Relaxed structures: R-3c PrAlO3(11-20) on F-43m InP(110)

2 cells of PrAlO3(11-20) on 3 of InP(110), with [2-201] along [1-1-2]; the film is strained by −3.6% and −4.5% in the plane and +2.4% along its normal. The learned potential PET-MAD placed the film on the substrate, for up to three pairs of terminations. DFT then relaxed up to 6 Å on each side of the interface, with the rest of the substrate held and the rest of the film rigid, and the same atoms of each slab alone.

The interface (28 Al, 33 In, 84 O, 33 P and 28 Pr atoms), relaxed in r2SCAN+rVV10:
206
Lattice="4.162 5.886 0 -8.3241 5.886 0 0 0 56" pbc="T T F"
P -2.083 4.235 7.25
P 2.079 4.235 7.25
P -2.083 10.121 7.25
In -4.165 5.468 7.911
In -0.003 5.468 7.911
In -4.165 11.354 7.911
In -2.078 2.93 9.47
In -6.24 8.816 9.47
In -2.078 8.816 9.47
P 0.002 1.466 9.57
P -4.16 7.352 9.57
P 0.002 7.352 9.57
P -2.08 4.383 11.604
P 2.082 4.383 11.604
P -2.08 10.269 11.604
In -4.16 5.865 11.664
In 0.002 5.865 11.664
In -4.16 11.752 11.664
P 0 1.472 13.71
In -2.081 2.943 13.71
In 2.081 2.943 13.71
P -4.162 7.357 13.71
P 0 7.357 13.71
In -2.081 8.829 13.71
In 0 0 15.791
P -6.243 4.414 15.791
P -2.081 4.415 15.791
P 2.081 4.415 15.791
In -4.162 5.886 15.791
In 0 5.886 15.791
P 0 1.472 17.872
In -2.081 2.943 17.872
In 2.081 2.943 17.872
P -4.162 7.357 17.872
P 0 7.357 17.872
In -2.081 8.829 17.872
In 0 0 19.953
P -6.243 4.414 19.953
P -2.081 4.415 19.953
P 2.081 4.415 19.953
In -4.162 5.886 19.953
In 0 5.886 19.953
P 0 1.472 22.034
In -2.081 2.943 22.034
In 2.081 2.943 22.034
P -4.162 7.357 22.034
P 0 7.357 22.034
In -2.081 8.829 22.034
P 2.071 4.419 24.06
In -4.163 5.845 24.09
In 0.012 5.897 24.116
In 4.136 5.901 24.12
P -2.115 10.29 24.134
P -2.052 4.395 24.189
In 1.959 2.929 26.098
P -4.245 7.375 26.134
P 0.073 7.468 26.123
In -2.087 8.745 26.178
P -0.019 1.396 26.266
In -1.984 3.024 26.396
In -4.261 5.636 27.936
In -4.141 11.242 27.964
P 1.91 4.394 28.097
In -0.006 6.06 28.204
P -2.04 9.93 28.415
P -2.05 4.521 28.513
O -0.088 7.739 29.87
O -4.146 6.173 30.027
O 0.16 2.981 30.14
O -4.398 11.077 30.132
O 0.001 5.488 30.891
Pr -2.139 7.02 30.91
O -4.266 8.537 30.891
Pr -4.205 4.016 31.015
Pr 2.014 4.049 31.007
Al -0.984 3.971 31.134
Al -3.302 10.053 31.199
O -2.171 2.556 31.341
Al -5.126 6.994 31.294
Al 0.858 7.024 31.268
Pr -0.055 1.166 31.364
O -6.282 5.585 31.351
O -2.158 5 32.238
O -2.123 9.034 32.248
O 2.011 6.108 32.416
O -6.293 7.921 32.425
O -0.122 3.506 32.743
O -4.192 6.494 32.707
O -0.106 7.548 32.66
O -4.173 10.527 32.741
O -4.218 4.068 33.566
O -0.059 1.131 33.764
Pr -2.157 2.592 33.886
Al 0.966 2.622 33.945
Al -3.182 5.543 33.861
Al 3.072 5.528 33.938
Pr -6.282 5.556 33.888
Al -1.096 8.485 33.863
Pr -0.069 5.535 33.951
Pr -4.216 8.498 33.966
O 2.019 4.074 34.17
O -2.136 7.014 34.156
O -2.178 4.64 35.167
O 2.046 6.432 35.215
O -6.325 7.602 35.216
O -2.101 9.389 35.169
O -4.26 6.091 35.346
O -0.015 7.937 35.336
O -0.096 3.176 35.379
O -4.185 10.855 35.375
O -0.06 5.544 36.404
O -4.222 8.487 36.404
Al -1.1 4.072 36.649
Pr 2.023 4.073 36.623
Al -5.263 7.016 36.649
Pr -2.139 7.016 36.623
Al 0.981 7.016 36.649
Al -3.181 9.959 36.649
Pr -0.059 1.13 36.678
Pr -4.221 4.073 36.678
O -2.141 2.601 36.895
O -6.303 5.544 36.895
O 0.024 3.468 38.041
O -2.057 4.938 37.991
O 1.937 6.152 37.994
O -4.138 6.411 38.041
O -0.144 7.622 38.037
O -6.219 7.881 37.991
O -2.225 9.095 37.994
O -4.306 10.566 38.037
O -0.06 1.13 39.136
O -4.222 4.073 39.136
Pr -2.139 2.602 39.355
Al 0.981 2.601 39.382
Pr -6.301 5.545 39.355
Al -3.181 5.544 39.382
Pr -0.059 5.544 39.41
Al 3.062 5.544 39.382
Pr -4.221 8.487 39.41
Al -1.1 8.487 39.382
O 2.021 4.072 39.627
O -2.141 7.016 39.627
O -2.225 4.681 40.726
O 2.105 6.409 40.723
O -6.387 7.624 40.726
O -2.057 9.352 40.723
O -0.144 3.208 40.77
O -4.306 6.151 40.77
O 0.024 7.883 40.773
O -4.138 10.826 40.773
O -0.06 5.544 41.868
O -4.222 8.487 41.868
Pr -0.059 1.13 42.143
Pr -4.221 4.073 42.143
Al -1.1 4.072 42.114
Pr 2.023 4.073 42.087
Al -5.263 7.016 42.114
Pr -2.139 7.016 42.087
Al 0.981 7.016 42.114
Al -3.181 9.959 42.114
O -2.141 2.601 42.36
O -6.303 5.544 42.36
O -2.108 4.956 43.415
O 1.986 6.133 43.416
O -6.27 7.899 43.415
O -2.176 9.076 43.416
O -0.091 7.614 43.549
O -4.253 10.557 43.549
O -0.03 3.477 43.551
O -4.192 6.42 43.551
O -0.063 1.131 44.664
O -4.225 4.074 44.664
Pr -2.14 2.603 44.809
Pr -6.302 5.546 44.809
Al 0.979 2.606 44.869
Al -3.183 5.549 44.869
Pr -0.059 5.545 44.894
Al 3.061 5.541 44.869
Pr -4.221 8.488 44.894
Al -1.101 8.484 44.869
O 2.021 4.073 45.054
O -2.141 7.016 45.054
O -2.133 4.666 46.065
O 2.009 6.423 46.063
O -6.295 7.609 46.065
O -2.153 9.366 46.063
O -0.073 3.224 46.423
O -4.235 6.167 46.423
O -0.049 7.871 46.426
O -4.211 10.814 46.426
Pr 2.02 4.076 47.638
Al -1.278 4.163 47.553
O -0.062 5.547 47.609
Al 1.155 6.931 47.552
Pr -2.142 7.019 47.638
Al -5.44 7.106 47.553
O -4.224 8.49 47.609
Al -3.007 9.874 47.552
Pr -0.06 1.132 47.8
Pr -4.222 4.075 47.8
O -2.14 2.602 47.907
O -6.302 5.545 47.907
O -2.376 5.044 48.726
O 2.254 6.046 48.724
O -6.538 7.987 48.726
O -1.908 8.989 48.724

The strained slab of R-3c PrAlO3(11-20) alone (28 Al, 84 O and 28 Pr atoms), relaxed in r2SCAN+rVV10:
140
Lattice="4.162 5.886 0 -8.3241 5.886 0 0 0 32" pbc="T T F"
O 0.174 3.09 6.693
O -3.988 6.033 6.693
O -0.301 7.999 6.693
O -4.464 10.942 6.693
O -0.064 5.545 7.494
O -4.226 8.488 7.494
Pr 2.017 4.073 7.631
Pr -2.145 7.017 7.631
Pr -0.064 1.13 7.793
O -2.145 2.602 7.848
Al -0.918 3.986 7.837
Pr -4.226 4.073 7.793
O -6.307 5.545 7.848
Al -5.08 6.929 7.837
Al 0.79 7.104 7.837
Al -3.372 10.047 7.837
O -2.135 4.951 8.956
O 2.007 6.138 8.956
O -6.297 7.894 8.956
O -2.155 9.081 8.956
O -0.082 3.51 9.354
O -4.244 6.453 9.354
O -0.046 7.58 9.354
O -4.208 10.523 9.354
O -0.064 1.131 10.29
O -4.226 4.074 10.29
Pr -2.145 2.602 10.486
Al 0.971 2.601 10.527
Pr -6.307 5.545 10.486
Al -3.191 5.544 10.526
Al 3.063 5.547 10.526
Al -1.099 8.489 10.526
Pr -0.064 5.545 10.58
Pr -4.226 8.488 10.58
O 2.017 4.074 10.76
O -2.145 7.017 10.76
O -2.171 4.648 11.812
O 2.043 6.441 11.813
O -6.333 7.591 11.812
O -2.119 9.384 11.813
O -0.095 3.163 11.987
O -4.257 6.106 11.987
O -0.033 7.927 11.986
O -4.195 10.87 11.986
O -0.064 5.545 13.023
O -4.227 8.488 13.023
Pr 2.018 4.074 13.242
Pr -2.144 7.017 13.242
Pr -0.063 1.131 13.297
Pr -4.226 4.074 13.297
Al -1.105 4.073 13.268
Al -5.267 7.016 13.268
Al 0.976 7.017 13.268
Al -3.186 9.96 13.268
O -2.145 2.602 13.514
O -6.307 5.545 13.514
O -2.062 4.939 14.61
O 1.932 6.153 14.613
O -6.224 7.882 14.61
O -2.23 9.096 14.613
O 0.019 3.469 14.66
O -4.143 6.412 14.66
O -0.149 7.623 14.656
O -4.311 10.566 14.656
O -0.064 1.131 15.755
O -4.227 4.074 15.755
Pr -2.144 2.603 15.974
Al 0.976 2.602 16.001
Pr -6.306 5.545 15.974
Al -3.186 5.545 16.001
Pr -0.063 5.545 16.029
Al 3.057 5.545 16.001
Pr -4.226 8.488 16.029
Al -1.105 8.488 16.001
O 2.017 4.073 16.246
O -2.145 7.016 16.246
O -2.23 4.682 17.345
O 2.1 6.41 17.342
O -6.392 7.625 17.345
O -2.062 9.353 17.342
O -0.149 3.209 17.389
O -4.311 6.152 17.389
O 0.019 7.883 17.392
O -4.143 10.827 17.392
O -0.064 5.545 18.487
O -4.227 8.488 18.487
Al -1.105 4.073 18.733
Pr 2.018 4.074 18.706
Al -5.267 7.016 18.733
Pr -2.144 7.017 18.706
Al 0.976 7.017 18.733
Al -3.186 9.96 18.733
Pr -0.063 1.131 18.762
Pr -4.226 4.074 18.762
O -2.145 2.602 18.979
O -6.307 5.545 18.979
O -2.113 4.957 20.034
O 1.982 6.134 20.035
O -6.275 7.899 20.034
O -2.18 9.077 20.035
O -0.034 3.478 20.17
O -4.196 6.421 20.17
O -0.095 7.615 20.168
O -4.257 10.558 20.168
O -0.067 1.132 21.283
O -4.229 4.075 21.283
Pr -2.144 2.604 21.428
Pr -6.306 5.547 21.428
Al 0.974 2.607 21.488
Al -3.188 5.55 21.488
Pr -0.064 5.546 21.513
Al 3.057 5.542 21.488
Pr -4.226 8.489 21.513
Al -1.105 8.485 21.488
O 2.016 4.074 21.673
O -2.146 7.017 21.673
O -2.138 4.667 22.683
O 2.004 6.424 22.682
O -6.3 7.61 22.683
O -2.158 9.367 22.682
O -0.077 3.224 23.042
O -4.239 6.168 23.042
O -0.054 7.872 23.045
O -4.216 10.815 23.045
Al -1.282 4.164 24.172
O -0.067 5.548 24.228
Al 1.15 6.932 24.171
Al -5.444 7.107 24.172
O -4.229 8.491 24.228
Al -3.012 9.875 24.171
Pr 2.015 4.077 24.257
Pr -2.147 7.02 24.257
Pr -0.065 1.133 24.419
Pr -4.227 4.076 24.419
O -2.144 2.603 24.526
O -6.306 5.546 24.526
O -2.381 5.045 25.345
O 2.249 6.047 25.343
O -6.543 7.988 25.345
O -1.913 8.99 25.343

The interface (28 Al, 33 In, 84 O, 33 P and 28 Pr atoms), relaxed in r2SCAN+rVV10:
206
Lattice="4.162 5.886 0 -8.3241 5.886 0 0 0 56" pbc="T T F"
P -2.083 4.235 7.16
P 2.079 4.235 7.16
P -2.083 10.121 7.16
In -4.165 5.468 7.822
In -0.003 5.468 7.822
In -4.165 11.354 7.822
In -2.078 2.93 9.381
In -6.24 8.816 9.381
In -2.078 8.816 9.381
P 0.002 1.466 9.481
P -4.16 7.352 9.481
P 0.002 7.352 9.481
P -2.08 4.383 11.515
P 2.082 4.383 11.515
P -2.08 10.269 11.515
In -4.16 5.865 11.575
In 0.002 5.865 11.575
In -4.16 11.752 11.575
P 0 1.472 13.621
In -2.081 2.943 13.621
In 2.081 2.943 13.621
P -4.162 7.357 13.621
P 0 7.357 13.621
In -2.081 8.829 13.621
In 0 0 15.702
P -6.243 4.414 15.702
P -2.081 4.415 15.702
P 2.081 4.415 15.702
In -4.162 5.886 15.702
In 0 5.886 15.702
P 0 1.472 17.783
In -2.081 2.943 17.783
In 2.081 2.943 17.783
P -4.162 7.357 17.783
P 0 7.357 17.783
In -2.081 8.829 17.783
In 0 0 19.864
P -6.243 4.414 19.864
P -2.081 4.415 19.864
P 2.081 4.415 19.864
In -4.162 5.886 19.864
In 0 5.886 19.864
P 0 1.472 21.945
In -2.081 2.943 21.945
In 2.081 2.943 21.945
P -4.162 7.357 21.945
P 0 7.357 21.945
In -2.081 8.829 21.945
P -2.071 4.411 24.022
P 2.081 4.443 23.967
In -4.136 5.877 24.034
In -4.113 11.703 23.966
In -0.019 5.936 24.066
P -2.038 10.233 24.136
P 0.041 1.557 25.899
In -6.105 8.716 25.916
In -2.073 2.899 26.069
P -4.038 7.268 26.181
P -0.036 7.378 26.238
In -2.124 8.954 26.433
In 0.181 5.357 27.802
In 4.033 5.964 27.88
P 2.333 4.18 27.962
In -3.994 5.571 28.117
P -1.92 4.067 28.312
P -6.385 4.671 28.538
O 3.286 6.168 30.019
O -3.218 6.003 30.085
O -0.701 8.795 30.183
O 1.132 2.843 30.257
O 0.782 5.48 30.74
O -3.338 8.387 30.898
Pr -5.269 9.79 30.871
Pr -1.182 6.826 31.138
Al -2.047 9.651 31.187
Al 0.063 3.82 31.32
Pr -3.182 3.899 31.255
Al 2.066 6.728 31.28
Pr -7.368 6.777 31.315
O -1.23 2.476 31.424
O -5.336 5.402 31.428
Al -4.15 6.826 31.38
O -1.024 4.775 32.531
O -5.236 7.726 32.528
O 2.914 5.894 32.615
O 0.858 7.399 32.552
O -3.287 10.365 32.555
O -3.119 6.262 32.719
O -1.263 8.886 32.69
O 1.008 3.35 32.774
O -3.197 3.876 33.709
O -7.387 6.827 33.725
Pr -1.116 2.409 33.969
Pr -5.294 5.327 33.967
Al -2.147 5.346 33.995
Al -6.315 8.3 33.986
Pr -3.215 8.33 34.024
Al -0.08 8.283 33.974
Al -4.246 11.21 33.956
Pr 0.96 5.362 34.051
O -1.093 6.8 34.272
O -5.253 9.742 34.296
O -1.189 4.445 35.317
O 3.128 6.218 35.339
O -5.359 7.381 35.313
O 0.898 2.981 35.414
O -3.266 5.922 35.397
O 1.062 7.702 35.355
O -1.021 9.161 35.36
O -3.097 10.641 35.35
O 0.96 5.346 36.482
O -3.202 8.289 36.482
Al -0.081 3.875 36.728
Al -4.243 6.818 36.728
Pr -1.12 6.818 36.702
Al 2 6.818 36.728
Pr -5.282 9.761 36.702
Al -2.162 9.761 36.728
Pr -3.201 3.875 36.757
Pr -7.363 6.818 36.757
O -1.121 2.403 36.974
O -5.283 5.346 36.974
O 1.043 3.27 38.119
O -1.038 4.74 38.069
O 2.956 5.955 38.072
O -3.119 6.213 38.119
O 0.875 7.425 38.116
O -5.2 7.683 38.069
O -1.206 8.898 38.072
O -3.287 10.368 38.116
O -3.202 3.875 39.215
O -7.364 6.818 39.215
Pr -1.12 2.404 39.434
Pr -5.282 5.347 39.434
Al -2.162 5.346 39.461
Pr 0.961 5.346 39.489
Al -6.324 8.289 39.461
Pr -3.201 8.29 39.489
Al -0.081 8.289 39.461
Al -4.243 11.232 39.461
O -1.121 6.818 39.706
O -5.283 9.761 39.706
O 0.875 3.01 40.849
O -1.206 4.483 40.805
O -3.287 5.953 40.849
O 3.124 6.212 40.802
O -5.368 7.426 40.805
O -1.038 9.155 40.802
O 1.043 7.685 40.852
O -3.119 10.628 40.852
O 0.96 5.346 41.947
O -3.202 8.289 41.947
Pr -3.201 3.875 42.222
Al -0.081 3.875 42.193
Pr -7.363 6.818 42.222
Al -4.243 6.818 42.193
Pr -1.12 6.818 42.166
Al 2 6.818 42.193
Pr -5.282 9.761 42.166
Al -2.162 9.761 42.193
O -1.121 2.403 42.438
O -5.283 5.346 42.438
O 2.983 5.955 43.531
O -1.179 8.898 43.531
O 1.047 3.25 43.554
O -1.031 4.727 43.57
O -3.115 6.193 43.554
O 0.895 7.417 43.592
O -5.193 7.67 43.57
O -3.267 10.36 43.592
O -3.18 3.86 44.721
O -7.342 6.803 44.721
Pr -1.13 2.414 44.879
Pr -5.292 5.357 44.879
Al -2.156 5.341 44.955
Pr 0.954 5.351 44.965
Al -6.318 8.284 44.955
Pr -3.208 8.293 44.965
Al -0.071 8.285 44.955
Al -4.233 11.228 44.955
O -1.127 6.823 45.151
O -5.289 9.766 45.151
O 0.846 3.056 46.227
O -3.316 5.999 46.227
O 3.069 6.219 46.214
O -1.093 9.162 46.214
O -1.189 4.524 46.39
O -5.351 7.466 46.39
O 1.013 7.657 46.404
O -3.149 10.6 46.404
Al 0.003 3.77 47.642
Al -4.159 6.713 47.642
Al 2.127 6.779 47.639
Al -2.035 9.722 47.639
Pr -1.158 6.847 47.712
Pr -5.32 9.79 47.712
O 0.82 5.446 47.757
O -3.342 8.389 47.757
Pr -3.229 3.899 47.901
Pr -7.391 6.842 47.901
O -1.284 2.522 48.08
O -5.446 5.465 48.08
O 1.213 3.022 48.802
O 3.238 5.886 48.794
O -2.949 5.965 48.802
O -0.924 8.829 48.794

The strained slab of R-3c PrAlO3(11-20) alone (28 Al, 84 O and 28 Pr atoms), relaxed in r2SCAN+rVV10:
140
Lattice="4.162 5.886 0 -8.3241 5.886 0 0 0 32" pbc="T T F"
O 1.217 2.902 6.71
O -2.945 5.845 6.71
O 3.364 5.93 6.701
O -0.798 8.873 6.701
O 0.813 5.462 7.365
O -3.349 8.405 7.366
Pr -1.112 6.821 7.638
Pr -5.274 9.764 7.638
O -1.223 2.482 7.776
Al 0.099 3.82 7.82
Pr -3.198 3.88 7.795
O -5.385 5.426 7.776
Al 2.125 6.676 7.815
Pr -7.36 6.823 7.795
Al -4.063 6.763 7.82
Al -2.037 9.62 7.815
O -1.006 4.708 9.087
O 0.926 7.419 9.103
O -5.168 7.651 9.087
O -3.236 10.362 9.103
O 2.937 5.948 9.249
O -1.225 8.891 9.249
O 1.046 3.295 9.264
O -3.116 6.238 9.264
O -3.186 3.872 10.261
O -7.348 6.815 10.261
Pr -1.098 2.393 10.488
Pr -5.26 5.336 10.488
Al -2.121 5.327 10.522
Al -6.283 8.27 10.522
Al -0.044 8.271 10.523
Al -4.206 11.214 10.522
Pr 0.975 5.346 10.581
Pr -3.187 8.289 10.581
O -1.062 6.784 10.792
O -5.224 9.727 10.792
O 0.925 2.978 11.935
O -1.169 4.433 11.862
O -3.237 5.921 11.935
O 3.171 6.196 11.908
O -5.331 7.376 11.862
O 1.098 7.681 11.889
O -0.991 9.139 11.908
O -3.064 10.624 11.889
O 0.988 5.334 13.022
O -3.174 8.277 13.022
Pr -1.091 6.806 13.241
Pr -5.253 9.749 13.241
Pr -3.173 3.863 13.297
Al -0.052 3.863 13.268
Pr -7.335 6.806 13.297
Al -4.214 6.806 13.268
Al 2.029 6.806 13.268
Al -2.133 9.749 13.268
O -1.093 2.391 13.514
O -5.255 5.334 13.514
O -1.009 4.728 14.609
O 2.985 5.942 14.612
O -5.171 7.671 14.609
O -1.177 8.886 14.612
O 1.072 3.258 14.659
O -3.09 6.201 14.659
O 0.904 7.413 14.656
O -3.258 10.356 14.656
O -3.174 3.863 15.755
O -7.336 6.806 15.755
Pr -1.091 2.392 15.974
Pr -5.253 5.335 15.974
Al -2.133 5.334 16
Pr 0.989 5.334 16.029
Al -6.295 8.277 16
Pr -3.173 8.277 16.029
Al -0.052 8.277 16
Al -4.214 11.22 16
O -1.093 6.806 16.246
O -5.255 9.749 16.246
O -1.177 4.471 17.345
O 3.153 6.199 17.342
O -5.339 7.414 17.345
O -1.009 9.143 17.342
O 0.904 2.998 17.389
O -3.258 5.941 17.389
O 1.072 7.673 17.392
O -3.09 10.616 17.392
O 0.988 5.334 18.487
O -3.174 8.277 18.487
Al -0.052 3.863 18.733
Al -4.214 6.806 18.733
Pr -1.091 6.806 18.706
Al 2.029 6.806 18.733
Pr -5.253 9.749 18.706
Al -2.133 9.749 18.733
Pr -3.173 3.863 18.762
Pr -7.335 6.806 18.762
O -1.093 2.391 18.978
O -5.255 5.334 18.978
O 1.075 3.238 20.094
O -1.002 4.715 20.11
O 3.011 5.943 20.071
O -3.087 6.181 20.094
O 0.923 7.404 20.132
O -5.164 7.658 20.11
O -1.151 8.886 20.071
O -3.239 10.348 20.132
O -3.152 3.848 21.261
O -7.314 6.791 21.261
Pr -1.102 2.402 21.419
Pr -5.264 5.345 21.419
Al -2.128 5.329 21.495
Pr 0.983 5.339 21.504
Al -6.29 8.272 21.495
Pr -3.179 8.281 21.504
Al -0.042 8.273 21.495
Al -4.204 11.216 21.495
O -1.099 6.811 21.69
O -5.261 9.754 21.69
O 0.875 3.044 22.767
O -3.287 5.987 22.767
O 3.098 6.207 22.754
O -1.064 9.15 22.754
O -1.16 4.511 22.93
O -5.322 7.455 22.93
O 1.041 7.645 22.944
O -3.121 10.588 22.944
Al 0.032 3.758 24.182
Al -4.13 6.701 24.182
Al 2.156 6.767 24.179
Al -2.006 9.71 24.179
O 0.849 5.434 24.297
Pr -1.129 6.835 24.252
O -3.313 8.377 24.297
Pr -5.291 9.778 24.252
Pr -3.2 3.887 24.441
Pr -7.362 6.83 24.441
O -1.256 2.51 24.62
O -5.418 5.453 24.62
O 1.242 3.01 25.341
O 3.267 5.874 25.334
O -2.92 5.953 25.341
O -0.895 8.817 25.334
